Relaxed structures from a DFT study of a Si dangling bond (backed by one Ge, one O and one Si) near the interface of HfO2/SiO2 on Si0.75Ge0.25(001) strained to Si

They can include metastable forms and reference structures, such as a clean host or a free molecule. Learned potentials proposed many of the starting structures, and made any amorphous part.

A reaction's end (Ge22H5Hf33O130SSi100, net moment 1 μB), relaxed in r2SCAN:
291
Lattice="10.8885 0 0 0 10.8885 0 1.0626 -0.3853 38.1647" pbc="T T T"
O 2.843 2.763 0.075
O 8.314 8.132 0.125
Si 4.048 3.862 0.229
Si 9.477 9.271 0.208
Si 1.595 1.747 0.33
Si 2.001 7.06 0.301
Si 4.074 9.387 0.285
Si 7.207 6.979 0.408
Si 7.502 1.801 0.493
Si 9.142 3.57 0.49
Ge 2.829 0.055 1.543
Si 0.246 8.137 1.504
Si 8.515 0.049 1.64
Si 5.677 2.773 1.613
Si 3.071 5.506 1.643
Ge 5.591 8.179 1.635
Ge 8.305 5.389 1.739
Ge 0.069 2.752 1.767
Si 4.295 1.373 2.941
Ge 1.56 4.207 2.999
Si 9.811 6.788 2.966
Si 1.522 9.521 2.974
Ge 7.022 9.611 2.975
Si 6.917 4.089 3.139
Si 4.338 6.804 3.114
Si 9.769 1.29 3.177
Si 5.615 0.04 4.375
Ge 2.934 2.733 4.361
Si 8.348 2.71 4.429
Si 0.205 5.504 4.435
Si 2.915 8.199 4.372
Ge 8.405 8.157 4.353
Si 5.652 5.471 4.518
Si 0.26 10.841 4.472
Si 1.59 1.364 5.806
Si 6.978 1.365 5.756
Si 4.26 4.103 5.789
Si 9.738 4.093 5.78
Si 1.57 6.849 5.755
Si 7.044 6.827 5.828
Si 4.289 9.548 5.771
Si 9.744 9.517 5.779
Ge 8.357 0 7.139
Ge 5.614 2.715 7.144
Si 2.97 0.041 7.165
Si 0.211 2.73 7.159
Ge 2.907 5.48 7.163
Si 8.414 5.468 7.17
Ge 11.071 8.139 7.167
Si 5.66 8.194 7.166
Si 9.739 1.366 8.525
Si 1.543 4.104 8.548
Ge 7.003 4.116 8.538
Si 4.321 6.818 8.544
Ge 1.576 9.555 8.533
Si 4.295 1.37 8.587
Si 9.726 6.792 8.598
Si 7.01 9.533 8.565
Si 5.69 0.027 9.927
Si 11.039 -0.014 9.888
Ge 8.359 2.693 9.947
Si 2.953 2.798 9.894
Si 11.095 5.443 9.945
Si 5.638 5.468 9.932
Si 8.368 8.179 9.936
Ge 2.969 8.171 9.953
Si 1.563 1.371 11.098
Si 4.325 4.116 11.348
Si 9.701 4.112 11.283
Si 1.563 6.798 11.321
Si 6.988 6.826 11.28
Si 9.701 9.543 11.343
Si 4.377 9.562 11.286
Si 7 1.333 11.395
Ge 2.963 0.108 12.489
Ge 11.037 2.604 12.485
Si 5.663 2.736 12.744
Si 3.001 5.547 12.678
Ge 8.321 5.458 12.679
Ge 5.695 8.204 12.724
Si 11.106 8.183 12.663
Si 8.341 -0.041 12.773
Ge 1.61 3.985 13.78
Si 1.641 9.611 13.864
Si 9.755 1.304 14.045
Si 9.714 6.875 14.05
Si 4.292 1.337 14.052
Si 6.97 4.102 14.165
Si 4.255 6.952 14.174
Ge 7.056 9.514 14.337
Si 10.841 5.1 14.968
Si 2.648 2.467 15.219
Si 0.521 0.181 15.273
Si 8.69 2.941 15.294
Si 3.292 8.867 15.326
Si 5.824 5.761 15.439
H 2.233 6.536 15.398
Si 5.095 10.455 15.361
Si 8.242 7.82 15.623
O 1.547 1.373 15.73
O 9.838 4.073 15.766
O 7.055 6.739 15.901
S 1.561 5.896 16.401
O 3.05 3.249 16.589
O 8.178 2.185 16.656
O 11.153 10.283 16.708
H 5.343 -0.007 16.769
O 2.502 8.77 16.824
O 5.085 5.411 16.86
H 1.098 7.024 16.971
O 8.896 8.041 17.127
Si 1.266 9.435 17.671
O 6.443 3.535 18.014
Si 7.83 2.709 18.145
Si 2.593 3.324 18.138
O 10.124 5.893 18.131
O 1.042 3.867 18.285
Si 5.293 4.644 18.26
O 11.241 8.233 18.304
Si 9.795 7.477 18.352
O 9.182 3.486 18.648
O 2.723 1.861 18.781
O 3.805 4.211 18.786
Si 10.489 4.45 18.827
O 1.896 10.269 18.894
O 7.426 1.506 19.124
O 5.939 5.553 19.44
Si 2.058 0.757 19.736
O 9.041 7.703 19.788
O 0.571 1.32 20.093
O 6.663 10.069 20.143
Si 7.524 0.549 20.411
O 10.698 4.729 20.39
O 9.126 0.272 20.582
Si 6.37 5.182 20.96
O 2.918 0.546 21.077
Si 10.374 1.041 21.234
O 7.815 4.532 21.247
Si 9.203 7.979 21.388
Hf 5.989 8.8 21.474
O 5.268 4.152 21.594
O 6.368 6.659 21.658
O 10.368 8.951 21.734
O 7.074 1.203 21.811
O 3.238 5.75 21.826
Hf 9.698 4.457 22.009
O 4.136 8.226 22.04
O 10.007 2.417 22.083
O 9.322 6.576 22.248
O 7.855 8.561 22.198
O 2.841 3.131 22.338
O 1.538 7.69 22.314
Si 3.876 4.358 22.358
O 11.011 0.274 22.513
Si 3.003 7.179 22.532
O 5.385 10.272 22.741
Hf 3.139 1.028 22.984
O 11.282 4.81 23.31
Hf 0.68 9.228 23.291
Hf 7.569 6.631 23.488
O 2.569 9.942 23.466
Hf 6.569 0.845 23.702
O 4.899 1.96 23.753
O 1.57 1.807 23.903
O 3.827 4.598 24.013
O 6.458 5.005 23.977
Hf 10.418 1.53 24.14
O 8.847 4.856 24.11
O 8.393 1.974 24.175
O 3.338 7.202 24.207
O 5.872 7.612 24.194
Hf 1.832 3.823 24.341
Hf 4.429 9.185 24.288
O 11.449 7.82 24.822
Hf 10.417 6.026 24.897
O 8.714 7.442 24.946
O 10.623 10.588 24.903
Hf 5.03 5.919 25.145
O 6.206 10.143 25.056
O 3.702 0.339 25.213
Hf 7.488 3.601 25.176
O 10.986 3.072 25.427
O 1.369 5.476 25.63
O 6.57 1.664 25.716
Hf 4.534 2.194 25.896
O 2.706 3.003 26.062
O 5.576 4.008 26.087
Hf 2.146 7.31 26.172
O 3.706 8.768 26.189
O 6.688 6.263 26.483
O 3.749 6.018 26.667
O 8.587 9.759 26.684
O 9.777 5.987 26.77
Hf 6.802 -0.256 26.924
Hf 8.285 7.578 26.945
O 1.442 0.765 27.007
O 1.27 9.109 27.03
Hf 10.506 10.406 26.958
O 7.985 3.749 27.066
Hf 3.005 10.465 27.067
O 9.91 1.441 27.19
Hf 0.928 2.705 27.324
O 4.681 0.871 27.513
O 6.481 8.803 27.718
Hf 6.499 4.906 28.054
O 1.937 6.896 28.232
O 9.963 7.939 28.179
O 7.256 1.121 28.355
O 10.378 3.904 28.361
Hf 8.865 2.484 28.539
O 2.231 3.781 28.48
O 4.897 3.649 28.602
Hf 3.367 5.462 28.654
O 8.011 6.166 28.707
Hf 9.943 5.845 28.914
O 5.214 6.373 29.008
O 2.758 9.714 29.026
O 10.608 10.324 29.037
Hf 0.823 8.501 29.141
Hf 5.59 1.868 29.37
O 0.914 1.858 29.503
O 7.29 3.461 29.562
Hf 5.754 8.315 29.552
O 5.401 10.473 29.821
O 3.718 1.497 30.053
O 11.058 6.926 30.272
O 9.27 1.872 30.431
Hf 2.346 2.958 30.362
O 2.898 5.099 30.539
O 7.371 8.191 30.527
Hf 10.89 0.48 30.748
Hf 3.597 10.351 30.681
O 9.527 4.66 30.892
O 4.388 8.457 31.044
O 0.908 9.35 31.047
O 5.839 2.498 31.396
Hf 7.919 3.235 31.557
O 1.936 0.847 31.757
O 1.042 3.678 31.809
Si 10.563 4.494 32.112
Si 7.699 8.392 32.097
O 3.489 3.368 32.23
O 7.06 4.92 32.226
Hf 11.153 7.859 32.307
O 9.868 0.083 32.434
O 2.38 7.201 32.418
O 9.16 7.83 32.36
O 7.45 9.94 32.466
Hf 2.501 5.173 32.621
Si 4.821 2.59 32.674
O 7.792 1.693 32.781
O 11.222 5.803 32.78
O 6.485 7.58 32.911
O 3.199 9.826 32.855
O 4.252 1.103 33.035
Si 8.394 0.234 33.079
Si 2.738 0.465 33.147
O 4.71 5.932 33.095
Hf 4.04 7.939 33.123
O 9.738 3.575 33.207
Si 6.36 5.926 33.245
O 5.431 3.309 34.004
O 11.183 8.714 34.092
O 1.912 0.77 34.463
O 2.426 5.178 34.58
O 8.248 0.051 34.701
O 7.172 5.827 34.657
Si 9.963 3.422 34.873
O 3.401 7.591 34.974
O 11.492 2.873 35.202
O 8.77 2.494 35.407
O 9.625 4.903 35.409
O 9.245 7.458 35.393
O 3.474 2.534 35.474
Si 5.101 2.787 35.534
Si 10.743 8.127 35.525
Si 1.942 1.953 35.585
Si 8.476 6.048 35.615
Si 2.424 6.429 35.604
Si 7.79 1.225 35.714
O 6.177 1.551 35.662
O 11.804 6.959 35.876
O 5.439 3.781 36.782
O 10.808 9.2 36.772
O 1.849 1.263 37.045
O 2.833 5.856 37.071
O 7.866 5.97 37.116
O 8.116 0.761 37.215
H 5.791 9.572 37.242
H 10.698 3.619 37.334
O 4.023 7.904 37.969

A reaction's end (Ge22H5Hf33O130SSi100, net moment 1 μB), relaxed in r2SCAN:
291
Lattice="10.8885 0 0 0 10.8885 0 1.0626 -0.3853 38.1647" pbc="T T T"
O 2.854 2.757 0.074
O 8.324 8.125 0.125
Si 4.057 3.858 0.22
Si 9.485 9.266 0.199
Si 1.603 1.743 0.323
Si 2.008 7.053 0.289
Si 4.082 9.381 0.27
Si 7.214 6.974 0.4
Si 7.512 1.797 0.482
Si 9.154 3.564 0.479
Ge 2.839 0.048 1.531
Si 0.256 8.132 1.493
Si 8.524 0.046 1.629
Si 5.688 2.769 1.603
Si 3.08 5.501 1.632
Ge 5.599 8.176 1.625
Ge 8.315 5.381 1.727
Ge 0.077 2.747 1.759
Si 4.308 1.365 2.927
Ge 1.571 4.203 2.986
Si 9.823 6.78 2.951
Si 1.534 9.513 2.961
Ge 7.033 9.606 2.962
Si 6.929 4.082 3.128
Si 4.348 6.798 3.101
Si 9.779 1.284 3.167
Ge 2.946 2.727 4.344
Ge 8.418 8.15 4.336
Si 5.627 0.033 4.364
Si 8.359 2.703 4.421
Si 0.216 5.495 4.423
Si 2.926 8.191 4.361
Si 5.663 5.463 4.504
Si 0.272 10.833 4.459
Si 6.99 1.356 5.747
Si 1.58 6.841 5.741
Si 1.605 1.357 5.787
Si 4.273 4.093 5.773
Si 9.753 4.081 5.77
Si 7.058 6.819 5.808
Si 4.304 9.537 5.758
Si 9.755 9.508 5.764
Si 2.985 0.036 7.148
Ge 8.371 -0.011 7.131
Si 0.226 2.712 7.149
Ge 5.626 2.705 7.136
Ge 2.92 5.469 7.147
Si 8.425 5.459 7.153
Ge 11.083 8.132 7.156
Si 5.681 8.184 7.154
Si 9.752 1.351 8.522
Si 1.562 4.087 8.532
Ge 7.018 4.109 8.524
Si 4.338 6.804 8.523
Ge 1.585 9.559 8.512
Si 4.307 1.359 8.577
Si 9.731 6.787 8.581
Si 7.029 9.524 8.561
Si 5.703 0.014 9.928
Si 11.053 -0.035 9.903
Ge 8.372 2.686 9.94
Si 2.968 2.784 9.894
Si 11.099 5.427 9.919
Si 5.652 5.455 9.925
Ge 2.985 8.177 9.918
Si 8.386 8.169 9.948
Si 1.57 1.369 11.104
Si 4.352 4.093 11.346
Si 9.714 4.099 11.277
Si 1.608 6.767 11.252
Si 6.991 6.818 11.277
Si 4.387 9.544 11.283
Si 7.03 1.314 11.39
Si 9.742 9.499 11.363
Ge 2.979 0.107 12.495
Ge 11.057 2.611 12.512
Si 3.006 5.521 12.665
Ge 8.323 5.454 12.683
Ge 5.685 8.166 12.748
Si 8.365 -0.061 12.789
Si 5.695 2.716 12.763
Si 11.235 8.037 12.835
H 1.31 7.08 13.687
Ge 1.568 4.041 13.805
Si 1.658 9.655 13.903
Si 4.292 1.343 14.069
Si 9.746 1.324 14.059
Si 9.669 6.822 14.117
Si 6.979 4.114 14.183
Si 4.197 6.941 14.191
Ge 7.034 9.521 14.335
Si 2.633 2.507 15.229
Si 10.924 5.178 15.163
Si 0.516 0.209 15.305
Si 8.716 2.976 15.34
Si 3.271 8.844 15.383
Si 5.083 10.454 15.404
Si 5.788 5.77 15.457
Si 8.199 7.829 15.649
O 1.538 1.406 15.742
O 9.877 4.064 15.824
O 6.994 6.771 15.93
S 1.666 6.001 16.276
O 3.077 3.24 16.604
O 8.169 2.2 16.673
O 11.15 10.292 16.722
H 5.361 0.018 16.797
O 5.072 5.394 16.872
O 2.52 8.825 16.884
O 8.861 8.069 17.141
H 1.089 6.787 17.189
Si 1.245 9.436 17.705
O 6.427 3.534 18.042
Si 2.569 3.353 18.137
Si 7.82 2.718 18.168
O 10.047 5.909 18.157
O 1.019 3.868 18.3
Si 5.272 4.643 18.279
O 11.199 8.261 18.347
Si 9.761 7.498 18.369
O 9.168 3.49 18.676
O 2.701 1.881 18.777
O 3.785 4.223 18.806
Si 10.474 4.471 18.826
O 1.855 10.287 18.929
O 7.417 1.5 19.128
O 5.924 5.564 19.448
Si 2.038 0.787 19.741
O 8.998 7.732 19.804
O 11.445 1.358 20.107
O 6.656 10.073 20.151
Si 7.515 0.553 20.42
O 10.688 4.753 20.393
O 9.117 0.282 20.594
Si 6.357 5.193 20.967
O 2.906 0.574 21.08
Si 10.362 1.061 21.241
O 7.803 4.544 21.256
Si 9.18 7.997 21.4
Hf 5.976 8.807 21.48
O 5.255 4.162 21.601
O 6.355 6.669 21.666
O 10.346 8.966 21.749
O 7.062 1.211 21.816
O 3.225 5.763 21.83
Hf 9.69 4.474 22.005
O 9.991 2.432 22.097
O 4.122 8.238 22.053
O 7.835 8.574 22.221
O 2.825 3.146 22.347
O 9.306 6.59 22.256
O 1.523 7.703 22.318
Si 3.862 4.371 22.361
O 11.004 0.289 22.517
Si 2.986 7.19 22.537
O 5.369 10.283 22.745
Hf 3.126 1.04 22.984
O 11.27 4.824 23.315
Hf 0.667 9.242 23.295
Hf 7.556 6.639 23.495
O 2.557 9.956 23.47
Hf 6.556 0.853 23.705
O 4.887 1.97 23.759
O 1.559 1.818 23.91
O 3.815 4.61 24.018
O 6.445 5.012 23.981
Hf 10.405 1.543 24.142
O 8.835 4.866 24.118
O 8.379 1.981 24.183
O 3.321 7.211 24.212
O 5.857 7.618 24.202
Hf 1.821 3.834 24.342
Hf 4.415 9.194 24.289
O 11.436 7.831 24.826
Hf 10.406 6.036 24.899
O 10.61 10.598 24.905
O 8.703 7.452 24.952
Hf 5.017 5.927 25.148
O 6.197 10.148 25.057
O 3.694 0.346 25.221
Hf 7.477 3.609 25.177
O 10.973 3.084 25.43
O 1.356 5.485 25.635
O 6.557 1.67 25.721
Hf 4.523 2.203 25.898
O 2.695 3.013 26.065
O 5.566 4.015 26.093
Hf 2.134 7.319 26.172
O 3.696 8.775 26.194
O 6.678 6.269 26.487
O 3.737 6.025 26.671
O 8.578 9.766 26.689
O 9.765 5.993 26.774
Hf 6.792 -0.25 26.923
Hf 8.274 7.584 26.948
O 1.432 0.773 27.01
O 1.259 9.117 27.033
Hf 10.497 10.414 26.956
O 7.975 3.754 27.068
Hf 2.996 10.472 27.068
O 9.901 1.448 27.189
Hf 0.918 2.713 27.321
O 4.671 0.879 27.519
O 6.471 8.807 27.718
Hf 6.488 4.91 28.054
O 1.925 6.902 28.235
O 9.952 7.943 28.184
O 7.249 1.125 28.357
O 10.369 3.909 28.364
Hf 8.856 2.49 28.537
O 2.221 3.788 28.481
O 4.886 3.653 28.607
Hf 3.355 5.47 28.652
O 8 6.168 28.712
Hf 9.932 5.85 28.913
O 5.203 6.378 29.01
O 2.749 9.717 29.027
O 10.599 10.331 29.038
Hf 0.812 8.507 29.14
Hf 5.581 1.872 29.366
O 0.907 1.862 29.507
Hf 5.748 8.317 29.55
O 7.28 3.464 29.564
O 5.393 10.473 29.82
O 3.712 1.498 30.057
O 11.048 6.93 30.275
O 9.261 1.876 30.432
Hf 2.342 2.961 30.358
O 2.892 5.104 30.541
O 7.365 8.193 30.526
Hf 10.883 0.485 30.746
Hf 3.59 10.352 30.679
O 9.518 4.66 30.895
O 4.382 8.457 31.045
O 0.901 9.354 31.048
O 5.834 2.496 31.396
Hf 7.912 3.235 31.553
O 1.931 0.847 31.76
O 1.037 3.679 31.807
Si 10.558 4.494 32.111
Si 7.692 8.396 32.095
O 3.484 3.369 32.23
O 7.056 4.922 32.225
Hf 11.146 7.859 32.3
O 9.863 0.085 32.434
O 2.374 7.202 32.417
O 9.153 7.836 32.364
O 7.442 9.944 32.462
Hf 2.494 5.174 32.615
Si 4.815 2.591 32.671
O 7.787 1.697 32.787
O 11.215 5.803 32.781
O 6.48 7.583 32.911
O 3.196 9.827 32.857
O 4.247 1.106 33.04
Si 8.388 0.236 33.075
Si 2.733 0.465 33.146
O 4.706 5.932 33.095
Hf 4.036 7.94 33.117
O 9.737 3.572 33.208
Si 6.356 5.929 33.242
O 5.429 3.31 34.001
O 11.185 8.711 34.09
O 1.91 0.769 34.464
O 2.421 5.174 34.576
O 8.245 0.047 34.698
O 7.17 5.828 34.654
Si 9.963 3.42 34.87
O 3.398 7.589 34.973
O 11.492 2.873 35.204
O 8.773 2.49 35.411
O 9.623 4.899 35.41
O 9.246 7.456 35.393
O 3.474 2.534 35.477
Si 5.102 2.786 35.528
Si 10.745 8.123 35.519
Si 1.942 1.953 35.582
Si 8.475 6.047 35.609
Si 2.423 6.425 35.597
Si 7.79 1.222 35.708
O 6.178 1.55 35.662
O 11.804 6.956 35.88
O 5.442 3.781 36.777
O 10.81 9.199 36.767
O 1.852 1.262 37.044
O 2.837 5.848 37.063
O 7.865 5.968 37.112
O 8.116 0.753 37.21
H 5.799 9.566 37.228
H 10.716 3.619 37.328
O 4.032 7.896 37.96

A reaction's end (Ge22H5Hf33O130SSi100, net moment 1 μB), relaxed in HSE06:
291
Lattice="10.8885 0 0 0 10.8885 0 1.0626 -0.3853 38.1647" pbc="T T T"
O 2.83 2.771 0.103
O 8.299 8.147 0.149
Si 4.035 3.864 0.236
Si 9.467 9.275 0.211
Si 1.586 1.751 0.34
Si 1.987 7.071 0.299
Si 4.053 9.401 0.285
Si 7.194 6.992 0.409
Si 7.486 1.807 0.504
Si 9.12 3.572 0.502
Si 0.231 8.144 1.506
Ge 2.814 0.064 1.554
Si 8.502 0.056 1.64
Si 5.661 2.78 1.62
Si 3.056 5.516 1.64
Ge 5.57 8.189 1.632
Ge 8.286 5.397 1.741
Ge 0.05 2.759 1.769
Si 4.279 1.384 2.944
Ge 1.539 4.224 2.995
Si 9.794 6.798 2.962
Si 1.5 9.53 2.974
Ge 7.001 9.623 2.97
Si 6.895 4.1 3.138
Si 4.318 6.814 3.112
Si 9.748 1.298 3.178
Ge 8.384 8.167 4.343
Si 5.594 0.051 4.371
Ge 2.912 2.746 4.353
Si 8.326 2.721 4.421
Si 0.18 5.516 4.432
Si 2.894 8.21 4.365
Si 0.239 -0.038 4.47
Si 5.631 5.481 4.514
Si 6.954 1.379 5.745
Si 1.545 6.866 5.744
Si 1.566 1.378 5.797
Si 4.237 4.115 5.779
Si 9.71 4.105 5.77
Si 7.022 6.84 5.818
Si 9.719 9.528 5.768
Si 4.263 9.561 5.761
Ge 8.33 0.012 7.124
Ge 5.591 2.728 7.137
Si 11.072 2.743 7.144
Ge 2.88 5.492 7.145
Si 5.633 8.206 7.15
Si 2.944 0.056 7.156
Si 8.388 5.481 7.162
Ge 11.05 8.159 7.161
Si 9.711 1.382 8.506
Si 1.512 4.119 8.529
Ge 6.975 4.133 8.535
Si 4.289 6.833 8.522
Si 6.98 9.545 8.546
Ge 1.549 9.582 8.533
Si 4.264 1.387 8.577
Si 9.704 6.807 8.583
Si 5.655 0.033 9.913
Si 11.008 0.019 9.89
Ge 8.341 2.708 9.937
Si 2.915 2.817 9.882
Si 5.596 5.487 9.922
Si 11.075 5.46 9.935
Ge 2.94 8.181 9.942
Si 8.336 8.19 9.914
Si 1.522 1.417 11.108
Si 9.689 4.125 11.27
Si 4.258 4.152 11.338
Si 1.539 6.814 11.319
Si 6.955 6.843 11.253
Si 9.669 9.549 11.318
Si 4.352 9.56 11.276
Si 6.967 1.349 11.365
Ge 2.912 0.105 12.47
Ge 11.043 2.681 12.545
Si 5.608 2.749 12.697
Ge 8.294 5.475 12.654
Si 2.954 5.578 12.728
Ge 5.665 8.184 12.733
Si 11.066 8.189 12.652
Si 8.304 -0.03 12.75
Ge 1.544 4.102 13.919
Si 1.589 9.615 13.857
Si 4.254 1.343 14.004
Si 9.716 1.32 14.01
Si 9.692 6.867 14.033
Si 6.919 4.104 14.097
Si 4.21 6.97 14.219
Ge 7.024 9.53 14.32
Si 2.623 2.469 15.209
Si 10.786 5.192 15.192
Si 0.467 0.196 15.272
Si 8.599 2.922 15.255
Si 3.253 8.883 15.318
Si 5.064 10.476 15.338
Si 5.826 5.75 15.426
Si 8.229 7.83 15.61
O 1.513 1.379 15.683
O 9.677 4.083 15.701
O 7.04 6.749 15.85
H 2.791 5.16 16.372
O 8.124 2.148 16.613
O 3.117 3.152 16.596
H 1.304 6.343 16.639
H 5.298 0.04 16.738
O 11.071 10.339 16.713
O 2.502 9.035 16.801
O 5.213 5.283 16.862
S 2.617 6.329 16.991
O 8.886 8.001 17.11
Si 1.203 9.487 17.664
Si 7.902 2.643 18.135
Si 2.63 3.288 18.136
O 6.516 3.462 18.124
O 10.136 5.865 18.13
O 1.095 3.861 18.23
O 11.24 8.234 18.238
Si 5.364 4.564 18.291
Si 9.829 7.45 18.317
O 9.265 3.421 18.578
O 2.704 1.824 18.78
O 3.887 4.1 18.793
Si 10.545 4.423 18.786
O 1.779 10.275 18.944
O 7.55 1.409 19.088
O 5.961 5.523 19.452
Si 2.023 0.757 19.755
O 9.097 7.695 19.771
O 0.561 1.366 20.131
O 6.691 10.037 20.138
Si 7.559 0.507 20.413
O 10.72 4.657 20.362
O 9.149 0.228 20.652
Si 6.388 5.155 20.973
O 2.9 0.544 21.083
Si 10.385 1.036 21.269
O 7.832 4.514 21.263
Si 9.233 7.956 21.37
Hf 6.01 8.766 21.46
O 5.282 4.136 21.611
O 6.374 6.631 21.664
O 7.069 1.19 21.784
O 3.258 5.741 21.845
O 10.378 8.926 21.773
Hf 9.729 4.449 21.992
O 10.011 2.401 22.125
O 4.16 8.213 22.054
O 9.342 6.55 22.228
O 7.874 8.517 22.173
O 1.565 7.685 22.328
O 2.852 3.133 22.357
Si 3.893 4.35 22.373
O 11.044 0.267 22.532
Si 3.026 7.172 22.543
O 5.44 10.229 22.74
Hf 3.127 1.023 22.985
O 11.29 4.801 23.317
Hf 0.705 9.219 23.303
Hf 7.591 6.611 23.478
O 2.601 9.934 23.47
Hf 6.581 0.837 23.682
O 4.898 1.926 23.74
O 1.576 1.815 23.913
O 3.848 4.585 24.027
O 6.478 4.996 23.994
O 8.862 4.847 24.11
Hf 10.432 1.53 24.155
O 8.399 1.957 24.185
O 3.362 7.194 24.215
O 5.896 7.593 24.202
Hf 4.457 9.172 24.285
Hf 1.846 3.824 24.353
O 11.466 7.813 24.832
Hf 10.43 6.018 24.899
O 8.73 7.421 24.942
O 10.642 10.587 24.914
O 6.214 10.149 25.06
O 3.703 0.34 25.227
Hf 7.502 3.593 25.183
Hf 5.051 5.909 25.157
O 11 3.071 25.438
O 1.381 5.476 25.63
O 6.57 1.666 25.698
Hf 4.542 2.184 25.878
O 2.715 2.999 26.068
O 5.592 4.002 26.102
Hf 2.164 7.307 26.177
O 3.714 8.77 26.185
O 6.699 6.262 26.498
O 3.763 6.019 26.677
O 8.605 9.751 26.685
O 9.787 5.985 26.774
Hf 6.824 -0.254 26.919
Hf 8.303 7.569 26.944
O 1.453 0.761 27.024
O 1.286 9.109 27.039
Hf 10.524 10.406 26.963
O 7.99 3.744 27.077
Hf 3.018 10.463 27.07
O 9.925 1.44 27.2
Hf 0.94 2.7 27.333
O 4.691 0.885 27.512
O 6.5 8.814 27.726
Hf 6.514 4.907 28.064
O 1.95 6.892 28.234
O 9.982 7.928 28.179
O 7.261 1.126 28.349
O 10.386 3.901 28.369
Hf 8.874 2.483 28.543
O 2.241 3.777 28.489
O 4.91 3.668 28.632
Hf 3.383 5.457 28.658
O 8.028 6.166 28.71
Hf 9.959 5.846 28.91
O 5.222 6.385 29.015
O 2.775 9.709 29.035
O 10.623 10.316 29.04
Hf 0.838 8.498 29.141
Hf 5.596 1.869 29.369
O 0.922 1.857 29.523
O 7.3 3.453 29.572
Hf 5.768 8.325 29.555
O 5.405 10.478 29.817
O 3.73 1.499 30.062
O 11.066 6.927 30.274
O 9.269 1.86 30.432
Hf 2.356 2.96 30.369
O 2.898 5.095 30.542
O 7.381 8.21 30.535
Hf 10.894 0.474 30.749
Hf 3.608 10.357 30.686
O 9.543 4.639 30.916
O 0.91 9.346 31.049
O 4.411 8.473 31.058
O 5.854 2.486 31.408
Hf 7.93 3.229 31.561
O 1.948 0.837 31.765
O 1.063 3.676 31.827
Si 10.583 4.485 32.13
Si 7.715 8.398 32.101
O 3.508 3.375 32.227
O 7.072 4.912 32.243
Hf 11.163 7.854 32.305
O 9.88 0.085 32.441
O 2.398 7.203 32.423
O 9.173 7.835 32.358
O 7.468 9.94 32.486
Hf 2.517 5.177 32.621
Si 4.83 2.589 32.676
O 7.816 1.694 32.794
O 11.242 5.8 32.777
O 6.508 7.579 32.913
O 3.216 9.831 32.864
O 4.253 1.109 33.044
Si 8.412 0.236 33.09
O 4.732 5.943 33.103
Hf 4.058 7.943 33.124
Si 2.745 0.464 33.154
O 9.77 3.575 33.236
Si 6.38 5.93 33.249
O 5.427 3.303 34.014
O 11.185 8.706 34.096
O 1.918 0.774 34.466
O 2.441 5.192 34.581
O 8.261 0.055 34.712
O 7.188 5.834 34.661
Si 9.98 3.42 34.895
O 3.421 7.599 34.979
O 11.506 2.872 35.236
O 8.792 2.486 35.425
O 9.626 4.894 35.436
O 9.263 7.449 35.407
O 3.482 2.519 35.494
Si 5.106 2.778 35.539
Si 10.756 8.126 35.528
Si 1.951 1.944 35.597
Si 8.485 6.048 35.624
Si 2.442 6.441 35.601
Si 7.801 1.228 35.719
O 6.191 1.554 35.664
O 11.827 6.973 35.883
O 5.434 3.766 36.795
O 10.806 9.194 36.78
O 1.858 1.249 37.053
O 2.842 5.868 37.072
O 7.862 5.984 37.119
O 8.107 0.771 37.227
H 5.766 9.589 37.244
H 10.672 3.617 37.346
O 3.994 7.926 37.982
